Relaxed structures from a DFT study of P at the coincidence interface of Ir(111) with N-terminated TiN(111)

They can include metastable forms and reference structures, such as a clean host or a free molecule. Learned potentials proposed many of the starting structures, and made any amorphous part.

A periodic cell (Ir92N52PTi39), relaxed in r2SCAN with the first 42 atoms held:
184
Lattice="10.8748 0 0 -5.4374 9.4178 0 0.0246 1.0838 21.7513" pbc="T T T"
Ti 7.55 0.943 17.796
Ti -0.409 1.743 17.827
Ti 2.505 2.425 17.762
Ti 5.468 3.04 17.786
Ti 0.479 4.67 17.812
Ti 3.389 5.272 17.8
Ti 1.255 7.512 17.805
Ti 4.16 8.182 17.803
Ti -3.866 8.955 17.81
Ti -0.899 9.644 17.826
Ti 8.428 3.881 17.874
Ti 6.262 5.952 17.871
Ti -1.74 6.808 17.893
N 5.825 1.366 18.747
N 0.884 2.955 18.691
N 3.794 3.553 18.684
N -2.586 10.158 18.69
N 8.801 2.199 18.814
N 6.695 4.219 18.769
N -1.159 5.136 18.775
N 1.765 5.807 18.752
N 4.616 6.474 18.802
N -3.465 7.292 18.777
N -0.461 7.974 18.8
N 5.375 9.483 18.754
N 2.506 8.688 18.97
Ir 9.23 3.09 20.644
Ir 5.172 5.687 20.643
Ir -1.414 7.909 20.645
Ir 1.109 3.146 20.675
Ir 3.842 3.274 20.67
Ir 6.533 3.368 20.664
Ir -0.319 5.431 20.665
Ir 2.393 5.567 20.666
Ir 1.184 7.924 20.712
Ir 3.858 7.929 20.713
Ir 6.763 7.881 20.669
Ir 2.51 10.25 20.707
Ir 5.287 10.157 20.667
Ir -2.848 10.258 20.674
Ir -0.138 10.369 20.663
Ir 7.953 5.562 20.823
Ir -0.237 1.315 1.112
Ir 2.488 1.348 1.103
Ir 7.884 1.326 1.107
Ir 5.181 1.377 1.112
Ir -1.604 3.651 1.149
Ir 1.105 3.669 1.113
Ir 3.821 3.714 1.112
Ir -0.208 6.035 1.12
Ir 2.482 6.036 1.145
Ir 5.214 6.082 1.106
Ir -4.265 8.407 1.112
Ir -1.562 8.419 1.119
Ir 1.119 8.417 1.145
Ir 3.857 8.397 1.133
Ir 6.521 3.727 1.152
Ir -2.899 6.072 1.152
Ir 1.118 0.571 3.332
Ir 3.828 0.576 3.348
Ir 6.551 0.568 3.326
Ir 9.273 0.557 3.322
Ir -0.248 2.911 3.336
Ir 2.472 2.921 3.342
Ir 7.913 2.909 3.34
Ir 1.126 5.269 3.335
Ir 3.857 5.28 3.342
Ir 6.573 5.268 3.34
Ir 2.491 7.622 3.337
Ir 5.215 7.63 3.315
Ir 5.202 2.919 3.352
Ir -1.595 5.263 3.361
Ir -2.955 7.626 3.351
Ir -0.236 7.632 3.367
Ir 2.494 4.506 5.548
Ir 2.461 9.203 5.543
Ir 1.121 2.143 5.571
Ir 9.262 2.133 5.571
Ir 3.834 2.154 5.568
Ir 6.541 2.15 5.575
Ir -0.224 4.489 5.559
Ir 5.221 4.492 5.581
Ir 7.927 4.484 5.581
Ir -1.6 6.843 5.567
Ir 3.845 6.849 5.554
Ir 6.561 6.836 5.553
Ir 1.123 6.852 5.552
Ir -2.973 9.209 5.565
Ir -0.261 9.216 5.564
Ir 5.188 9.204 5.551
Ir 7.861 1.315 7.74
Ir -0.266 1.359 7.785
Ir 2.431 1.395 7.808
Ir 5.138 1.391 7.793
Ir -1.565 3.683 7.768
Ir 3.874 3.742 7.756
Ir 1.195 3.778 7.786
Ir -2.954 6.049 7.757
Ir -0.228 6.079 7.777
Ir 2.507 6.117 7.773
Ir 5.169 6.053 7.76
Ir -4.367 8.39 7.785
Ir -1.656 8.428 7.787
Ir 1.081 8.447 7.771
Ir 3.83 8.441 7.76
Ir 6.522 3.755 8.02
Ir 6.369 0.681 9.928
Ir 2.805 3.161 9.946
Ir 1.252 5.418 9.925
Ir 5.055 7.42 9.922
Ir -3.058 7.545 9.922
Ir -0.309 7.694 9.931
Ir 2.478 7.887 9.932
Ir 3.588 0.582 9.967
Ir 8.364 2.478 9.958
Ir 0.103 2.933 9.968
Ir -1.541 5.223 9.951
Ir -4.632 9.806 9.965
P 7.203 4.362 10.124
N 3.755 3.612 11.672
N 6.664 4.414 11.692
N 4.661 6.512 11.683
N 5.923 1.389 11.756
N 0.797 2.857 11.833
N 1.656 5.74 11.841
N 2.562 8.656 11.774
N 5.448 9.444 11.764
N 2.981 0.66 11.864
N 8.808 2.104 11.858
N -1.296 5.067 11.931
N -3.301 7.215 11.871
N -0.379 7.913 11.903
Ti 4.245 1.908 12.616
Ti 7.125 2.614 12.693
Ti 2.094 4.04 12.703
Ti 4.951 4.842 12.686
Ti 2.949 6.962 12.703
Ti 5.873 7.723 12.717
Ti 1.283 1.149 12.777
Ti -0.853 3.351 12.783
Ti 0.011 6.22 12.793
Ti -2.034 8.41 12.803
Ti 0.91 9.129 12.782
Ti 3.799 9.861 12.831
Ti 7.948 5.591 12.9
N 5.455 3.118 14.025
N 3.366 5.295 14.037
N 7.536 0.94 14.076
N -0.41 1.679 14.103
N 2.522 2.406 14.063
N 8.354 3.842 14.114
N 0.419 4.574 14.12
N 6.27 6.017 14.087
N 1.281 7.465 14.103
N 4.207 8.178 14.069
N -3.762 8.916 14.108
N -0.822 9.642 14.098
N -1.668 6.749 14.15
Ti 3.792 3.607 15.228
Ti 5.864 1.399 15.252
Ti 8.753 2.152 15.297
Ti 0.812 2.894 15.273
Ti 6.689 4.315 15.297
Ti -1.26 5.067 15.347
Ti 1.744 5.787 15.267
Ti 4.638 6.53 15.27
Ti -3.37 7.251 15.327
Ti -0.4 7.925 15.323
Ti 2.528 8.668 15.297
Ti 5.416 9.424 15.298
Ti -2.491 10.137 15.262
N 1.249 1.206 16.449
N 4.188 1.909 16.434
N 2.116 4.099 16.438
N 7.112 2.628 16.484
N -0.833 3.377 16.49
N 5.027 4.805 16.46
N 7.942 5.541 16.527
N 0.026 6.28 16.497
N 2.937 6.997 16.497
N 5.834 7.722 16.5
N -2.09 8.443 16.486
N 0.851 9.159 16.496
N 3.759 9.887 16.506

A periodic cell (Ir93N52PTi39), relaxed in r2SCAN with the first 42 atoms held:
185
Lattice="10.8748 0 0 -5.4374 9.4178 0 0.0246 1.0838 21.7513" pbc="T T T"
Ti 7.55 0.943 17.796
Ti -0.409 1.743 17.827
Ti 2.505 2.425 17.762
Ti 5.468 3.04 17.786
Ti 0.479 4.67 17.812
Ti 3.389 5.272 17.8
Ti 1.255 7.512 17.805
Ti 4.16 8.182 17.803
Ti -3.866 8.955 17.81
Ti -0.899 9.644 17.826
Ti 8.428 3.881 17.874
Ti 6.262 5.952 17.871
Ti -1.74 6.808 17.893
N 5.825 1.366 18.747
N 0.884 2.955 18.691
N 3.794 3.553 18.684
N -2.586 10.158 18.69
N 8.801 2.199 18.814
N 6.695 4.219 18.769
N -1.159 5.136 18.775
N 1.765 5.807 18.752
N 4.616 6.474 18.802
N -3.465 7.292 18.777
N -0.461 7.974 18.8
N 5.375 9.483 18.754
N 2.506 8.688 18.97
Ir 9.23 3.09 20.644
Ir 5.172 5.687 20.643
Ir -1.414 7.909 20.645
Ir 1.109 3.146 20.675
Ir 3.842 3.274 20.67
Ir 6.533 3.368 20.664
Ir -0.319 5.431 20.665
Ir 2.393 5.567 20.666
Ir 1.184 7.924 20.712
Ir 3.858 7.929 20.713
Ir 6.763 7.881 20.669
Ir 2.51 10.25 20.707
Ir 5.287 10.157 20.667
Ir -2.848 10.258 20.674
Ir -0.138 10.369 20.663
Ir 7.953 5.562 20.823
Ir -0.23 1.309 1.108
Ir 2.491 1.341 1.097
Ir 7.891 1.319 1.101
Ir 5.185 1.37 1.102
Ir -1.598 3.642 1.139
Ir 1.108 3.66 1.102
Ir 3.825 3.707 1.109
Ir 6.527 3.719 1.142
Ir -0.199 6.025 1.103
Ir 2.485 6.031 1.131
Ir -2.893 6.069 1.141
Ir 5.22 6.077 1.101
Ir -4.26 8.401 1.107
Ir -1.557 8.413 1.107
Ir 1.127 8.406 1.127
Ir 3.868 8.395 1.129
Ir 6.565 0.546 3.307
Ir 9.285 0.546 3.318
Ir 1.123 0.559 3.325
Ir 3.831 0.557 3.328
Ir -0.24 2.905 3.327
Ir 2.473 2.912 3.326
Ir 5.21 2.9 3.327
Ir 7.927 2.894 3.328
Ir -1.575 5.258 3.337
Ir 1.136 5.269 3.317
Ir 3.864 5.279 3.323
Ir 6.587 5.26 3.319
Ir -2.945 7.615 3.345
Ir -0.219 7.618 3.333
Ir 2.499 7.619 3.317
Ir 5.224 7.621 3.312
Ir 3.827 2.121 5.514
Ir 6.563 2.105 5.525
Ir 2.49 4.507 5.504
Ir 5.228 4.479 5.505
Ir 7.972 4.474 5.525
Ir -1.585 6.825 5.549
Ir 6.579 6.822 5.544
Ir -0.253 9.173 5.519
Ir 1.131 2.128 5.561
Ir 9.291 2.114 5.555
Ir -0.2 4.483 5.554
Ir 3.858 6.834 5.55
Ir 1.133 6.853 5.561
Ir -2.967 9.188 5.561
Ir 2.487 9.189 5.554
Ir 5.201 9.184 5.55
Ir 3.858 3.729 7.65
Ir 5.142 1.32 7.684
Ir 6.613 3.663 7.674
Ir 5.213 6 7.738
Ir -0.249 1.34 7.776
Ir 7.928 1.316 7.777
Ir 2.433 1.363 7.801
Ir -1.529 3.672 7.773
Ir 1.218 3.749 7.769
Ir -2.939 5.986 7.776
Ir -0.209 6.08 7.783
Ir 2.52 6.096 7.768
Ir -4.352 8.369 7.774
Ir -1.651 8.393 7.775
Ir 3.849 8.405 7.775
Ir 1.103 8.455 7.771
P 5.239 3.006 9.491
Ir 0.092 2.92 9.945
Ir 6.614 4.942 9.933
Ir -1.477 5.205 9.943
Ir 1.247 5.423 9.933
Ir 5.076 7.295 9.941
Ir -3.077 7.476 9.941
Ir -0.295 7.741 9.936
Ir 2.466 7.92 9.939
Ir 3.517 0.512 9.981
Ir 6.279 0.883 9.967
Ir 8.261 2.688 9.959
Ir 2.935 3.166 9.977
Ir -4.68 9.767 9.967
N 8.747 2.146 11.81
N 0.768 2.865 11.835
N 3.729 3.609 11.809
N 4.624 6.557 11.76
N 2.559 8.676 11.78
N 5.431 9.449 11.781
N 2.977 0.689 11.891
N 5.885 1.413 11.873
N 6.671 4.39 11.874
N -1.288 5.088 11.918
N 1.648 5.763 11.853
N -3.321 7.278 11.908
N -0.39 7.926 11.915
Ti 2.061 4.06 12.701
Ti 4.967 4.878 12.697
Ti 2.93 6.994 12.733
Ti 1.264 1.174 12.756
Ti 4.216 1.923 12.764
Ti 7.106 2.684 12.766
Ti -0.885 3.358 12.775
Ti 7.91 5.585 12.795
Ti 0.001 6.233 12.815
Ti 5.851 7.761 12.784
Ti -2.037 8.439 12.816
Ti 0.892 9.15 12.756
Ti 3.768 9.902 12.814
N 7.531 0.948 14.103
N -0.431 1.694 14.097
N 2.498 2.413 14.094
N 5.438 3.127 14.093
N 8.358 3.859 14.128
N 0.41 4.586 14.124
N 3.359 5.311 14.08
N 6.27 6.042 14.12
N 1.27 7.478 14.115
N 4.189 8.205 14.085
N -3.772 8.935 14.125
N -0.83 9.644 14.128
N -1.679 6.756 14.162
Ti 5.869 1.394 15.291
Ti 8.755 2.157 15.319
Ti 0.811 2.904 15.267
Ti 3.783 3.627 15.257
Ti 6.679 4.327 15.311
Ti -1.272 5.076 15.338
Ti 1.716 5.801 15.295
Ti 4.613 6.547 15.295
Ti -3.365 7.249 15.334
Ti -0.391 7.951 15.334
Ti 2.53 8.676 15.301
Ti 5.402 9.441 15.302
Ti -2.52 10.133 15.29
N 4.18 1.916 16.445
N 2.106 4.109 16.448
N 1.241 1.214 16.458
N 7.114 2.635 16.496
N -0.842 3.385 16.49
N 5.022 4.819 16.475
N 7.941 5.552 16.533
N 0.017 6.285 16.501
N 2.932 7.001 16.506
N 5.833 7.728 16.501
N -2.1 8.446 16.494
N 0.845 9.163 16.513
N 3.756 9.896 16.514

A periodic cell (Ir92N52PTi39), relaxed in r2SCAN with the first 42 atoms held:
184
Lattice="10.8748 0 0 -5.4374 9.4178 0 0.0246 1.0838 21.7513" pbc="T T T"
Ti 7.55 0.943 17.796
Ti -0.409 1.743 17.827
Ti 2.505 2.425 17.762
Ti 5.468 3.04 17.786
Ti 0.479 4.67 17.812
Ti 3.389 5.272 17.8
Ti 1.255 7.512 17.805
Ti 4.16 8.182 17.803
Ti -3.866 8.955 17.81
Ti -0.899 9.644 17.826
Ti 8.428 3.881 17.874
Ti 6.262 5.952 17.871
Ti -1.74 6.808 17.893
N 5.825 1.366 18.747
N 0.884 2.955 18.691
N 3.794 3.553 18.684
N -2.586 10.158 18.69
N 8.801 2.199 18.814
N 6.695 4.219 18.769
N -1.159 5.136 18.775
N 1.765 5.807 18.752
N 4.616 6.474 18.802
N -3.465 7.292 18.777
N -0.461 7.974 18.8
N 5.375 9.483 18.754
N 2.506 8.688 18.97
Ir 9.23 3.09 20.644
Ir 5.172 5.687 20.643
Ir -1.414 7.909 20.645
Ir 1.109 3.146 20.675
Ir 3.842 3.274 20.67
Ir 6.533 3.368 20.664
Ir -0.319 5.431 20.665
Ir 2.393 5.567 20.666
Ir 1.184 7.924 20.712
Ir 3.858 7.929 20.713
Ir 6.763 7.881 20.669
Ir 2.51 10.25 20.707
Ir 5.287 10.157 20.667
Ir -2.848 10.258 20.674
Ir -0.138 10.369 20.663
Ir 7.953 5.562 20.823
Ir -0.225 1.317 1.111
Ir 2.501 1.35 1.099
Ir 7.897 1.329 1.106
Ir 5.194 1.388 1.116
Ir -1.597 3.653 1.149
Ir 1.115 3.669 1.111
Ir 3.833 3.715 1.112
Ir -0.193 6.034 1.111
Ir 2.493 6.038 1.14
Ir 5.226 6.082 1.111
Ir -4.255 8.41 1.106
Ir -1.556 8.423 1.122
Ir 1.133 8.417 1.143
Ir 3.873 8.402 1.132
Ir 6.533 3.728 1.151
Ir -2.888 6.072 1.152
Ir 1.141 0.577 3.327
Ir 3.852 0.584 3.344
Ir 6.58 0.567 3.321
Ir 9.298 0.561 3.318
Ir -0.226 2.92 3.331
Ir 2.49 2.932 3.333
Ir 1.149 5.278 3.337
Ir 3.875 5.289 3.342
Ir 6.591 5.282 3.345
Ir -2.932 7.633 3.342
Ir 2.514 7.628 3.33
Ir 5.234 7.632 3.317
Ir 5.223 2.929 3.368
Ir 7.94 2.913 3.351
Ir -1.577 5.27 3.359
Ir -0.206 7.638 3.35
Ir -1.566 6.856 5.547
Ir -2.937 9.221 5.544
Ir -0.23 9.221 5.546
Ir 5.225 9.208 5.54
Ir 1.151 2.148 5.567
Ir 6.578 2.145 5.559
Ir 9.305 2.142 5.561
Ir 3.858 2.164 5.56
Ir -0.201 4.5 5.558
Ir 2.523 4.519 5.554
Ir 5.234 4.514 5.591
Ir 7.946 4.497 5.579
Ir 6.587 6.847 5.552
Ir 1.152 6.866 5.555
Ir 3.881 6.854 5.577
Ir 2.501 9.214 5.558
Ir -4.272 8.412 7.716
Ir 3.896 8.455 7.731
Ir 7.923 1.343 7.771
Ir -0.187 1.352 7.793
Ir 2.495 1.411 7.79
Ir 5.185 1.401 7.772
Ir -1.537 3.676 7.776
Ir 3.887 3.727 7.763
Ir 6.594 3.69 7.794
Ir 1.208 3.751 7.785
Ir -2.925 6.051 7.777
Ir -0.195 6.094 7.769
Ir 2.528 6.122 7.759
Ir -1.614 8.451 7.771
Ir 1.114 8.473 7.76
Ir 5.202 6.036 8.057
Ir 6.39 0.764 9.922
Ir 0.015 2.945 9.929
Ir 2.744 3.118 9.943
Ir -1.462 5.236 9.932
Ir 1.248 5.421 9.928
Ir -3.046 7.585 9.92
Ir -0.284 7.731 9.922
Ir 2.481 7.888 9.931
Ir 5.419 9.028 9.934
Ir 3.629 0.595 9.954
Ir 8.191 2.695 9.96
Ir 6.814 5.018 9.952
P 4.566 6.954 10.101
N 3.714 3.593 11.668
N 4.611 6.471 11.72
N 2.897 0.661 11.812
N 5.892 1.382 11.76
N 8.745 2.131 11.8
N 0.757 2.803 11.776
N 6.634 4.376 11.805
N 2.524 8.635 11.811
N 5.42 9.414 11.848
N -1.31 5.065 11.911
N 1.628 5.729 11.855
N -3.363 7.239 11.86
N -0.404 7.904 11.897
Ti 4.199 1.873 12.605
Ti 7.077 2.668 12.703
Ti 2.033 4.003 12.677
Ti 4.92 4.738 12.724
Ti 1.244 1.148 12.825
Ti -0.889 3.334 12.776
Ti 7.888 5.55 12.807
Ti -0.027 6.211 12.812
Ti 2.872 6.953 12.758
Ti 5.855 7.738 12.796
Ti -2.074 8.411 12.77
Ti 0.866 9.129 12.771
Ti 3.738 9.876 12.791
N 5.415 3.1 14.036
N 7.516 0.931 14.088
N -0.448 1.674 14.094
N 2.493 2.398 14.055
N 8.335 3.841 14.109
N 0.398 4.557 14.108
N 3.342 5.284 14.06
N 6.247 6.024 14.107
N -1.694 6.744 14.143
N 1.252 7.46 14.109
N 4.167 8.174 14.095
N -3.781 8.907 14.107
N -0.852 9.639 14.079
Ti 3.748 3.59 15.223
Ti 5.837 1.412 15.252
Ti 8.736 2.142 15.294
Ti 0.787 2.893 15.275
Ti 6.679 4.327 15.305
Ti -1.281 5.065 15.33
Ti 1.709 5.774 15.283
Ti 4.613 6.515 15.292
Ti -3.37 7.242 15.318
Ti -0.399 7.931 15.32
Ti 2.511 8.659 15.306
Ti 5.385 9.423 15.308
Ti -2.522 10.115 15.261
N 4.173 1.902 16.436
N 2.096 4.09 16.443
N 1.233 1.202 16.451
N 7.096 2.622 16.482
N -0.851 3.376 16.486
N 5.014 4.804 16.462
N 7.933 5.535 16.527
N 0.006 6.277 16.495
N 2.926 6.989 16.5
N 5.825 7.716 16.496
N -2.102 8.438 16.486
N 0.834 9.158 16.497
N 3.744 9.888 16.512

A periodic cell (Ir93N52PTi39), relaxed in r2SCAN with the first 42 atoms held:
185
Lattice="10.8748 0 0 -5.4374 9.4178 0 0.0246 1.0838 21.7513" pbc="T T T"
Ti 7.55 0.943 17.796
Ti -0.409 1.743 17.827
Ti 2.505 2.425 17.762
Ti 5.468 3.04 17.786
Ti 0.479 4.67 17.812
Ti 3.389 5.272 17.8
Ti 1.255 7.512 17.805
Ti 4.16 8.182 17.803
Ti -3.866 8.955 17.81
Ti -0.899 9.644 17.826
Ti 8.428 3.881 17.874
Ti 6.262 5.952 17.871
Ti -1.74 6.808 17.893
N 5.825 1.366 18.747
N 0.884 2.955 18.691
N 3.794 3.553 18.684
N -2.586 10.158 18.69
N 8.801 2.199 18.814
N 6.695 4.219 18.769
N -1.159 5.136 18.775
N 1.765 5.807 18.752
N 4.616 6.474 18.802
N -3.465 7.292 18.777
N -0.461 7.974 18.8
N 5.375 9.483 18.754
N 2.506 8.688 18.97
Ir 9.23 3.09 20.644
Ir 5.172 5.687 20.643
Ir -1.414 7.909 20.645
Ir 1.109 3.146 20.675
Ir 3.842 3.274 20.67
Ir 6.533 3.368 20.664
Ir -0.319 5.431 20.665
Ir 2.393 5.567 20.666
Ir 1.184 7.924 20.712
Ir 3.858 7.929 20.713
Ir 6.763 7.881 20.669
Ir 2.51 10.25 20.707
Ir 5.287 10.157 20.667
Ir -2.848 10.258 20.674
Ir -0.138 10.369 20.663
Ir 7.953 5.562 20.823
Ir -0.23 1.31 1.107
Ir 2.493 1.34 1.093
Ir 7.89 1.32 1.101
Ir 5.185 1.37 1.101
Ir -1.6 3.645 1.142
Ir 1.11 3.663 1.103
Ir 3.827 3.706 1.109
Ir 6.527 3.721 1.139
Ir -0.198 6.026 1.105
Ir 2.485 6.029 1.129
Ir -2.891 6.068 1.147
Ir 5.222 6.076 1.098
Ir -4.258 8.402 1.105
Ir -1.556 8.415 1.11
Ir 1.126 8.406 1.133
Ir 3.868 8.393 1.128
Ir 6.564 0.549 3.309
Ir 9.286 0.547 3.309
Ir 1.129 0.561 3.321
Ir 3.836 0.56 3.336
Ir -0.239 2.908 3.323
Ir 2.482 2.917 3.317
Ir 5.205 2.904 3.325
Ir 7.924 2.9 3.33
Ir 1.138 5.267 3.326
Ir 3.867 5.269 3.316
Ir 6.586 5.259 3.324
Ir -2.943 7.615 3.342
Ir -0.219 7.622 3.342
Ir 2.501 7.616 3.317
Ir 5.227 7.619 3.309
Ir -1.584 5.257 3.351
Ir 1.149 2.144 5.524
Ir 3.832 2.134 5.541
Ir 6.536 2.123 5.519
Ir 9.287 2.124 5.532
Ir -0.205 4.483 5.549
Ir 2.508 4.504 5.535
Ir 5.227 4.463 5.536
Ir -1.579 6.836 5.546
Ir 3.871 6.81 5.522
Ir 6.582 6.817 5.544
Ir -0.249 9.194 5.549
Ir 2.48 9.184 5.529
Ir 5.213 9.182 5.526
Ir 7.952 4.471 5.565
Ir 1.136 6.844 5.551
Ir -2.959 9.189 5.557
Ir 7.879 1.345 7.699
Ir -0.194 1.356 7.707
Ir 3.894 3.712 7.742
Ir 3.86 8.369 7.699
Ir 2.458 1.389 7.771
Ir 5.141 1.37 7.756
Ir 6.586 3.648 7.764
Ir -1.537 3.678 7.764
Ir 1.216 3.765 7.773
Ir -2.927 6.018 7.77
Ir 5.237 5.957 7.756
Ir -0.205 6.074 7.775
Ir 2.534 6.097 7.756
Ir -4.333 8.375 7.767
Ir -1.638 8.418 7.783
Ir 1.093 8.44 7.769
P 9.245 0.531 9.501
Ir 6.287 0.766 9.939
Ir 2.802 3.16 9.928
Ir 6.714 5.035 9.926
Ir -1.492 5.199 9.938
Ir 1.246 5.428 9.926
Ir -3.06 7.53 9.943
Ir -0.284 7.711 9.935
Ir 3.553 0.582 9.964
Ir 8.278 2.615 9.987
Ir 0.108 2.943 9.96
Ir 5.07 7.22 9.956
Ir 2.512 8.035 9.972
Ir -4.813 9.724 10.015
N 3.724 3.609 11.677
N 5.895 1.407 11.782
N 0.775 2.876 11.84
N 6.665 4.391 11.804
N 1.646 5.757 11.845
N 4.621 6.543 11.773
N 2.955 0.672 11.864
N 8.756 2.152 11.888
N -1.297 5.082 11.919
N -3.326 7.262 11.902
N -0.383 7.926 11.909
N 2.544 8.683 11.869
N 5.419 9.438 11.891
Ti 4.219 1.919 12.634
Ti 7.085 2.687 12.716
Ti 2.069 4.054 12.711
Ti 4.95 4.832 12.654
Ti 2.927 6.985 12.726
Ti 1.265 1.174 12.765
Ti -0.884 3.367 12.793
Ti 7.904 5.571 12.82
Ti -0.001 6.233 12.805
Ti 5.855 7.742 12.793
Ti -2.041 8.425 12.804
Ti 0.877 9.154 12.801
Ti 3.758 9.902 12.921
N 7.514 0.957 14.116
N -0.422 1.703 14.123
N 2.51 2.412 14.072
N 5.427 3.128 14.055
N 8.348 3.862 14.132
N 0.41 4.588 14.125
N 3.356 5.298 14.064
N 6.269 6.031 14.118
N 1.263 7.473 14.128
N 4.185 8.189 14.113
N -3.768 8.93 14.134
N -0.835 9.65 14.107
N -1.681 6.756 14.156
Ti 3.781 3.615 15.235
Ti 5.863 1.4 15.274
Ti 8.74 2.165 15.326
Ti 0.799 2.902 15.277
Ti 6.679 4.337 15.304
Ti -1.264 5.084 15.341
Ti 1.714 5.795 15.29
Ti 4.616 6.537 15.291
Ti -3.361 7.252 15.337
Ti -0.401 7.945 15.336
Ti 2.519 8.666 15.324
Ti 5.409 9.437 15.324
Ti -2.504 10.143 15.267
N 4.176 1.918 16.439
N 2.11 4.108 16.443
N 1.244 1.215 16.459
N 7.105 2.637 16.495
N -0.841 3.388 16.494
N 5.021 4.809 16.469
N 7.937 5.549 16.531
N 0.016 6.285 16.503
N 2.932 6.995 16.509
N 5.834 7.724 16.505
N -2.098 8.447 16.491
N 0.838 9.166 16.511
N 3.753 9.896 16.521

A periodic cell (Ir92N52PTi39), relaxed in r2SCAN with the first 42 atoms held:
184
Lattice="10.8748 0 0 -5.4374 9.4178 0 0.0246 1.0838 21.7513" pbc="T T T"
Ti 7.55 0.943 17.796
Ti -0.409 1.743 17.827
Ti 2.505 2.425 17.762
Ti 5.468 3.04 17.786
Ti 0.479 4.67 17.812
Ti 3.389 5.272 17.8
Ti 1.255 7.512 17.805
Ti 4.16 8.182 17.803
Ti -3.866 8.955 17.81
Ti -0.899 9.644 17.826
Ti 8.428 3.881 17.874
Ti 6.262 5.952 17.871
Ti -1.74 6.808 17.893
N 5.825 1.366 18.747
N 0.884 2.955 18.691
N 3.794 3.553 18.684
N -2.586 10.158 18.69
N 8.801 2.199 18.814
N 6.695 4.219 18.769
N -1.159 5.136 18.775
N 1.765 5.807 18.752
N 4.616 6.474 18.802
N -3.465 7.292 18.777
N -0.461 7.974 18.8
N 5.375 9.483 18.754
N 2.506 8.688 18.97
Ir 9.23 3.09 20.644
Ir 5.172 5.687 20.643
Ir -1.414 7.909 20.645
Ir 1.109 3.146 20.675
Ir 3.842 3.274 20.67
Ir 6.533 3.368 20.664
Ir -0.319 5.431 20.665
Ir 2.393 5.567 20.666
Ir 1.184 7.924 20.712
Ir 3.858 7.929 20.713
Ir 6.763 7.881 20.669
Ir 2.51 10.25 20.707
Ir 5.287 10.157 20.667
Ir -2.848 10.258 20.674
Ir -0.138 10.369 20.663
Ir 7.953 5.562 20.823
Ir -0.219 1.309 1.111
Ir 2.506 1.339 1.107
Ir 7.903 1.323 1.106
Ir 5.199 1.369 1.108
Ir 1.123 3.66 1.111
Ir 3.84 3.705 1.111
Ir -0.186 6.026 1.111
Ir 2.5 6.026 1.137
Ir 5.233 6.075 1.103
Ir -4.247 8.4 1.108
Ir -1.544 8.415 1.113
Ir 1.138 8.407 1.137
Ir 3.88 8.394 1.132
Ir -1.582 3.643 1.153
Ir 6.54 3.714 1.156
Ir -2.879 6.066 1.16
Ir 6.588 0.546 3.316
Ir 9.309 0.544 3.321
Ir 1.152 0.558 3.332
Ir -0.208 2.902 3.334
Ir 2.509 2.906 3.34
Ir 5.232 2.898 3.345
Ir 7.943 2.896 3.346
Ir 1.165 5.258 3.332
Ir 3.884 5.269 3.337
Ir 6.598 5.262 3.333
Ir -0.195 7.621 3.349
Ir 2.522 7.613 3.324
Ir 5.243 7.618 3.318
Ir 3.858 0.56 3.357
Ir -1.564 5.263 3.366
Ir -2.925 7.621 3.355
Ir 9.322 2.118 5.537
Ir -0.181 4.475 5.543
Ir 5.247 4.458 5.545
Ir 1.181 2.126 5.566
Ir 3.874 2.115 5.592
Ir 6.591 2.111 5.552
Ir 2.533 4.476 5.552
Ir 7.974 4.46 5.56
Ir -1.554 6.833 5.553
Ir 1.172 6.835 5.556
Ir 3.895 6.824 5.562
Ir 6.604 6.817 5.552
Ir -2.923 9.197 5.588
Ir -0.211 9.19 5.559
Ir 2.525 9.184 5.555
Ir 5.245 9.188 5.56
Ir -0.181 1.375 7.732
Ir 5.269 1.35 7.77
Ir 7.977 1.313 7.766
Ir 6.625 3.641 7.777
Ir -1.51 3.668 7.762
Ir 1.242 3.73 7.779
Ir 3.931 3.698 7.773
Ir -2.896 6.012 7.76
Ir 5.277 5.954 7.755
Ir -0.175 6.067 7.763
Ir 2.571 6.093 7.764
Ir -4.304 8.393 7.762
Ir -1.578 8.395 7.766
Ir 1.153 8.438 7.784
Ir 3.912 8.404 7.79
Ir 2.627 1.359 8.085
Ir 6.49 0.693 9.923
Ir 8.201 2.702 9.945
Ir 0.025 2.917 9.929
Ir 6.704 5.033 9.919
Ir -1.487 5.215 9.926
Ir 1.242 5.425 9.924
Ir -3.009 7.512 9.947
Ir -0.246 7.677 9.919
Ir 2.507 7.852 9.939
Ir 2.757 3.324 9.979
Ir 5.023 7.169 9.968
Ir -5.075 9.692 9.987
P -2.874 9.787 10.15
N 2.949 0.71 11.729
N 5.811 1.404 11.683
N 3.71 3.604 11.693
N 8.723 2.159 11.796
N 0.753 2.882 11.81
N 6.635 4.407 11.797
N 4.58 6.533 11.787
N 2.523 8.668 11.765
N -1.318 5.088 11.907
N 1.615 5.757 11.859
N -3.346 7.274 11.912
N -0.449 7.944 11.868
N 5.336 9.42 11.885
Ti 1.174 1.189 12.738
Ti 4.234 1.927 12.719
Ti 7.046 2.686 12.669
Ti 2.046 4.056 12.732
Ti 4.924 4.832 12.685
Ti 0.838 9.165 12.719
Ti -0.916 3.364 12.775
Ti 7.882 5.572 12.806
Ti -0.03 6.246 12.802
Ti 2.883 6.991 12.756
Ti 5.818 7.73 12.776
Ti 3.695 9.907 12.846
Ti -2.066 8.408 12.86
N 5.414 3.128 14.033
N 7.481 0.954 14.072
N -0.457 1.703 14.088
N 2.475 2.398 14.054
N 8.324 3.856 14.104
N 0.387 4.593 14.119
N 3.335 5.3 14.068
N 6.247 6.041 14.118
N -1.702 6.759 14.145
N 1.238 7.485 14.103
N 4.152 8.198 14.102
N -3.794 8.945 14.111
N -0.863 9.661 14.074
Ti 3.758 3.62 15.246
Ti 5.841 1.397 15.255
Ti 8.729 2.166 15.3
Ti 0.788 2.907 15.261
Ti 6.648 4.311 15.277
Ti -1.286 5.098 15.328
Ti 1.691 5.796 15.289
Ti 4.593 6.536 15.293
Ti -3.383 7.255 15.339
Ti -0.414 7.965 15.318
Ti 2.493 8.673 15.305
Ti 5.387 9.438 15.295
Ti -2.541 10.154 15.258
N 1.228 1.216 16.45
N 4.164 1.918 16.433
N 2.093 4.108 16.442
N 7.097 2.634 16.484
N -0.859 3.386 16.481
N 5.01 4.812 16.467
N 7.927 5.55 16.525
N 0.002 6.288 16.498
N 2.918 7.003 16.503
N 5.818 7.729 16.5
N -2.115 8.451 16.484
N 0.83 9.169 16.507
N 3.738 9.899 16.507
